Relaxed structures from a DFT study of the reaction O-H* + SiMe3Cl + MeNH2 → O-SiMe3* + MeNH2·HCl (first ligand exchange) on α-cristobalite SiO2(101) with 4.9 single silanols per nm²

They can include metastable forms and reference structures, such as a clean host or a free molecule. Learned potentials proposed many of the starting structures, and made any amorphous part.

A slab (C3H24O64Si33), relaxed in r2SCAN+rVV10 with the first 40 atoms held:
124
Lattice="12.8567 0 0 -2.0524 12.6918 0 0 0 27.5" pbc="T T F"
H 7.08 2.814 6
H 3.353 5.987 6
H -0.375 9.16 6
H 8.755 12.333 6
H 1.73 0.184 6.474
H 10.859 3.357 6.474
H 7.132 6.53 6.474
H 3.405 9.703 6.474
O 5.86 1.102 7.332
O 2.133 4.275 7.332
O 11.262 7.448 7.332
O 7.535 10.621 7.332
Si 6.589 2.542 7.355
Si 2.862 5.715 7.355
Si -0.866 8.888 7.355
Si 8.264 12.061 7.355
Si 2.254 0.295 7.843
O 9.267 0.518 7.773
Si 11.383 3.467 7.843
O 5.539 3.691 7.773
Si 7.656 6.64 7.843
O 1.812 6.864 7.773
Si 3.929 9.813 7.843
O 10.941 10.037 7.773
O 0 2.816 7.898
O 9.129 5.989 7.898
O 5.402 9.162 7.898
O 1.675 12.335 7.898
Si 5.232 0.017 8.345
O 2.383 1.84 8.29
Si 1.505 3.19 8.345
O 11.512 5.013 8.29
Si 10.634 6.363 8.345
O 7.785 8.186 8.29
Si 6.907 9.536 8.345
O 4.058 11.358 8.29
O 7.806 2.577 8.414
O 4.078 5.75 8.414
O 0.351 8.923 8.414
O 9.481 12.096 8.414
Si 9.107 1.722 8.849
O 10.408 2.678 8.863
Si 5.377 4.89 8.852
O 6.679 5.848 8.863
Si 1.65 8.064 8.854
O 2.952 9.02 8.864
Si 10.78 11.238 8.854
O -0.774 12.194 8.864
O 5.253 0.66 9.821
O 1.526 3.832 9.823
O 10.661 7.012 9.819
O 6.894 10.166 9.833
O 5.189 4.296 10.342
O 8.93 1.156 10.351
O 1.456 7.493 10.354
O 10.588 10.676 10.358
O 0.051 2.186 11.241
O 9.147 5.39 11.22
O 1.725 11.696 11.233
Si 4.566 0.421 11.255
Si 0.845 3.599 11.261
Si 9.965 6.788 11.251
O 5.43 8.561 11.315
Si 6.233 9.967 11.292
O 3.545 1.633 11.571
O -0.169 4.813 11.583
O 8.969 8.016 11.567
O 5.247 11.202 11.624
Si 9.389 1.409 11.883
Si 5.647 4.529 11.879
Si 1.915 7.703 11.895
Si 11.05 10.893 11.897
O 10.846 0.784 12.175
O 9.522 2.981 12.227
O 7.121 3.929 12.152
O 5.759 6.1 12.213
O 3.378 7.084 12.157
O -0.335 10.288 12.154
O 2.033 9.272 12.263
O -1.692 12.46 12.271
O 5.711 0.447 12.393
Si 12.399 1.153 12.389
O 1.999 3.612 12.395
Si 8.662 4.341 12.363
O 11.114 6.783 12.39
Si 4.923 7.469 12.41
O 7.415 9.985 12.398
Si 1.215 10.656 12.374
Si 3.324 2.744 12.732
Si -0.416 5.925 12.738
Si 8.73 9.111 12.739
O 8.311 0.672 12.833
O 4.592 3.744 12.826
O 0.846 6.93 12.835
O 9.998 10.112 12.846
Si 5.013 12.329 12.767
O -0.216 1.845 13.847
O 8.901 5.028 13.824
O 1.459 11.348 13.834
O 5.123 8.046 13.911
O 2.99 1.994 14.141
O -0.766 5.183 14.146
O 8.397 8.35 14.139
H 3.32 1.093 14.245
H 0.694 1.808 14.175
H 9.811 4.994 14.152
H 8.704 7.441 14.238
H 6.034 8.188 14.198
H 2.352 11.246 14.188
O 4.773 11.646 14.2
H -0.409 4.299 14.283
H 7.722 12.05 14.925
H 7.447 10.377 15.422
H 7.602 1.535 15.705
C 7.236 11.418 15.672
Si 5.409 11.758 15.742
H 4.62 9.492 16.294
C 7.126 0.793 16.352
H 6.055 1.007 16.371
H 7.704 11.627 16.637
C 4.502 10.482 16.739
H 3.431 10.699 16.788
H 7.511 0.941 17.364
H 4.874 10.44 17.765

A slab (C3H24O64Si33), relaxed in r2SCAN+rVV10 with the first 40 atoms held:
124
Lattice="12.8567 0 0 -2.0524 12.6918 0 0 0 27.5" pbc="T T F"
H 7.08 2.814 6
H 3.353 5.987 6
H -0.375 9.16 6
H 8.755 12.333 6
H 1.73 0.184 6.474
H 10.859 3.357 6.474
H 7.132 6.53 6.474
H 3.405 9.703 6.474
O 5.86 1.102 7.332
O 2.133 4.275 7.332
O 11.262 7.448 7.332
O 7.535 10.621 7.332
Si 6.589 2.542 7.355
Si 2.862 5.715 7.355
Si -0.866 8.888 7.355
Si 8.264 12.061 7.355
Si 2.254 0.294 7.843
O 9.266 0.518 7.774
Si 11.383 3.467 7.843
O 5.539 3.691 7.774
Si 7.656 6.64 7.843
O 1.812 6.864 7.774
Si 3.929 9.813 7.843
O 10.942 10.037 7.774
O 0 2.816 7.898
O 9.129 5.989 7.898
O 5.402 9.162 7.898
O 1.675 12.335 7.898
Si 5.232 0.017 8.345
O 2.383 1.84 8.29
Si 1.505 3.19 8.345
O 11.512 5.013 8.29
Si 10.634 6.363 8.345
O 7.785 8.186 8.29
Si 6.907 9.536 8.345
O 4.058 11.358 8.29
O 7.806 2.577 8.414
O 4.078 5.75 8.414
O 0.351 8.923 8.414
O 9.48 12.096 8.414
Si 10.774 11.237 8.848
Si 9.108 1.719 8.853
O 10.408 2.677 8.864
Si 5.378 4.894 8.853
O 6.681 5.848 8.863
Si 1.65 8.065 8.853
O 2.952 9.02 8.864
O -0.775 12.188 8.866
O 5.254 0.63 9.84
O 1.526 3.821 9.83
O 10.667 7.009 9.821
O 6.93 10.182 9.821
O 10.525 10.654 10.332
O 8.935 1.15 10.354
O 5.193 4.333 10.358
O 1.459 7.488 10.35
O 9.224 5.327 11.218
O 5.475 8.519 11.231
Si 4.609 0.4 11.301
O 0.109 2.135 11.261
Si 0.871 3.563 11.278
Si 9.996 6.749 11.258
Si 6.265 9.934 11.265
O 1.735 11.697 11.292
O 3.618 1.634 11.633
O -0.154 4.763 11.625
O 8.964 7.94 11.598
O 5.252 11.139 11.614
Si 9.415 1.358 11.889
Si 5.684 4.549 11.887
Si 1.936 7.698 11.884
Si 11.05 10.824 11.851
O -0.341 10.169 11.987
O 10.885 0.74 12.138
O 7.154 3.931 12.122
O 3.411 7.09 12.124
O 9.536 2.924 12.266
O 5.799 6.114 12.271
O 2.042 9.259 12.277
O -1.659 12.382 12.252
O 5.768 0.401 12.429
Si 12.439 1.081 12.384
O 2.034 3.595 12.403
Si 8.702 4.3 12.365
O 11.155 6.766 12.388
Si 4.952 7.485 12.37
O 7.431 9.936 12.386
Si 1.168 10.618 12.36
Si 8.74 9.062 12.746
O 8.354 0.595 12.832
Si 3.375 2.766 12.763
O 4.637 3.772 12.845
Si -0.381 5.907 12.751
O 0.892 6.9 12.833
O 10.023 10.045 12.832
Si 5.059 12.252 12.781
O 8.919 5.002 13.822
O 5.145 8.189 13.83
O 1.265 11.272 13.821
O -0.178 1.729 13.86
H 0.734 1.705 14.179
O 3.036 2.085 14.204
H 9.812 4.936 14.184
O -0.732 5.222 14.187
H 6.046 8.184 14.181
O 8.397 8.336 14.163
H 4.851 10.579 14.237
O 4.9 11.541 14.226
H 8.723 7.438 14.288
H -0.281 4.403 14.415
H 3.636 1.408 14.531
H 1.364 8.401 15.12
H -1.242 10 15.19
H 2.923 9.176 15.398
Si 1.078 10.842 15.419
H -1.233 11.728 15.538
C 1.871 9.182 15.693
C -0.747 10.778 15.777
H 2.924 12.366 16.008
H 3.407 0.415 16.413
C 1.925 12.174 16.406
H 1.82 8.899 16.747
H -0.935 10.566 16.832
H 2.041 11.872 17.449

A slab (C3H24O64Si33), relaxed in r2SCAN+rVV10 with the first 40 atoms held:
124
Lattice="12.8567 0 0 -2.0524 12.6918 0 0 0 27.5" pbc="T T F"
H 7.08 2.814 6
H 3.353 5.987 6
H -0.375 9.16 6
H 8.755 12.333 6
H 1.73 0.184 6.474
H 10.859 3.357 6.474
H 7.132 6.53 6.474
H 3.405 9.703 6.474
O 5.86 1.102 7.332
O 2.133 4.275 7.332
O 11.262 7.448 7.332
O 7.535 10.621 7.332
Si 6.589 2.542 7.355
Si 2.862 5.715 7.355
Si -0.866 8.888 7.355
Si 8.264 12.061 7.355
Si 2.254 0.295 7.843
O 9.267 0.518 7.773
Si 11.383 3.467 7.843
O 5.539 3.691 7.773
Si 7.656 6.64 7.843
O 1.812 6.864 7.773
Si 3.929 9.813 7.843
O 10.941 10.037 7.773
O 0 2.816 7.898
O 9.129 5.989 7.898
O 5.402 9.162 7.898
O 1.675 12.335 7.898
Si 5.232 0.017 8.345
O 2.383 1.84 8.29
Si 1.505 3.19 8.345
O 11.512 5.013 8.29
Si 10.634 6.363 8.345
O 7.785 8.186 8.29
Si 6.907 9.536 8.345
O 4.058 11.358 8.29
O 7.806 2.577 8.414
O 4.078 5.75 8.414
O 0.351 8.923 8.414
O 9.481 12.096 8.414
Si 9.107 1.721 8.849
O 10.408 2.677 8.862
Si 5.378 4.891 8.852
O 6.679 5.848 8.863
Si 1.65 8.064 8.853
O 2.952 9.02 8.864
Si 10.78 11.238 8.854
O -0.774 12.194 8.864
O 5.252 0.659 9.822
O 1.526 3.833 9.823
O 10.663 7.013 9.819
O 6.895 10.167 9.832
O 5.192 4.298 10.343
O 8.93 1.152 10.35
O 1.454 7.489 10.351
O 10.588 10.672 10.356
O 0.06 2.185 11.246
O 9.157 5.387 11.223
O 1.731 11.699 11.242
Si 4.573 0.422 11.26
Si 0.85 3.6 11.264
Si 9.971 6.788 11.252
O 5.439 8.559 11.317
Si 6.239 9.966 11.294
O 3.553 1.635 11.579
O -0.165 4.812 11.589
O 8.972 8.013 11.569
O 5.251 11.199 11.629
Si 9.397 1.403 11.88
Si 5.656 4.53 11.879
Si 1.922 7.699 11.888
Si 11.058 10.887 11.893
O 7.129 3.926 12.147
O 3.385 7.075 12.14
O -0.328 10.277 12.141
O 10.855 0.776 12.165
O 9.531 2.975 12.224
O 5.771 6.101 12.216
O 2.045 9.268 12.254
O -1.681 12.454 12.263
O 5.722 0.45 12.394
Si 12.407 1.145 12.387
O 2.007 3.617 12.396
Si 8.672 4.335 12.362
O 11.121 6.786 12.389
Si 4.927 7.465 12.406
O 7.423 9.985 12.397
Si 1.221 10.648 12.373
Si 3.332 2.75 12.735
Si -0.409 5.928 12.74
Si 8.737 9.11 12.74
O 8.323 0.667 12.834
O 4.601 3.748 12.827
O 0.855 6.93 12.835
O 10.007 10.109 12.845
Si 5.021 12.329 12.771
O -0.213 1.826 13.85
O 8.908 5.016 13.826
O 1.457 11.324 13.841
O 5.107 8.043 13.91
O 2.994 2.01 14.148
O 8.404 8.351 14.142
H 0.695 1.786 14.182
H 9.818 4.98 14.155
O -0.764 5.196 14.152
H 8.721 7.447 14.248
H 6.013 8.187 14.21
H 2.34 11.198 14.21
O 4.781 11.65 14.205
H 3.358 1.127 14.279
H -0.379 4.328 14.314
H 7.742 11.954 14.957
H 7.39 10.291 15.438
H 7.747 1.523 15.699
C 7.22 11.338 15.695
Si 5.412 11.759 15.748
C 7.207 0.816 16.333
H 6.15 1.093 16.316
H 4.492 9.545 16.311
H 7.688 11.519 16.666
C 4.438 10.541 16.756
H 3.384 10.824 16.815
H 7.566 0.949 17.356
H 4.816 10.476 17.779
